Relaxed point defects in Ti3Si (Cmcm)

Each is one defect in a periodic cell, named by the atoms that it adds and removes. Nearby atoms may have rearranged, and its site needn't be the most stable one. Unless it was free, the lattice is the bulk crystal's, which may come from another functional.

One Ti vacancy (Si12Ti35), relaxed in PBEsol:
47
Lattice="-9.7609 0 0 0 -9.7625 0 4.8805 4.8813 7.9516" pbc="T T T"
Ti -6.521 -8.47 0.295
Ti -3.24 -8.47 0.295
Ti -4.88 -3.581 0.289
Ti -8.175 -3.535 0.277
Ti -1.586 -3.535 0.277
Si -8.39 -7.569 1.854
Si -1.371 -7.569 1.854
Ti -6.612 -5.484 1.94
Ti -3.149 -5.484 1.94
Si 0 -2.504 1.949
Si -4.88 -7.489 1.987
Ti 0 -5.324 1.994
Si -6.502 -2.601 1.971
Si -3.259 -2.601 1.971
Ti -8.062 -0.539 1.973
Ti -4.88 -0.533 2.024
Ti -1.699 -0.539 1.973
Ti -6.613 1.333 3.621
Ti -3.148 1.333 3.621
Ti -4.88 -3.578 3.658
Ti -1.615 -3.552 3.656
Ti 1.615 -3.552 3.656
Ti 0 1.258 3.796
Ti -4.88 -6.185 4.22
Ti -1.602 -6.223 4.234
Ti 1.602 -6.223 4.234
Ti -6.532 -1.318 4.26
Ti -3.229 -1.318 4.26
Ti 0 -1.318 4.251
Ti -3.199 -4.353 5.872
Ti 0 -4.351 5.92
Ti 3.199 -4.353 5.872
Si -4.88 -2.329 5.918
Ti -4.88 0.532 5.907
Si -3.277 2.615 5.942
Si 3.277 2.615 5.942
Si -1.62 -2.306 5.972
Si 1.62 -2.306 5.972
Ti -1.679 0.545 6.021
Ti 1.679 0.545 6.021
Si 0 2.576 5.976
Ti -3.299 -1.333 7.619
Ti 3.299 -1.333 7.619
Ti -4.88 3.741 7.638
Ti 0 -1.336 7.682
Ti -1.623 3.555 7.65
Ti 1.623 3.555 7.65
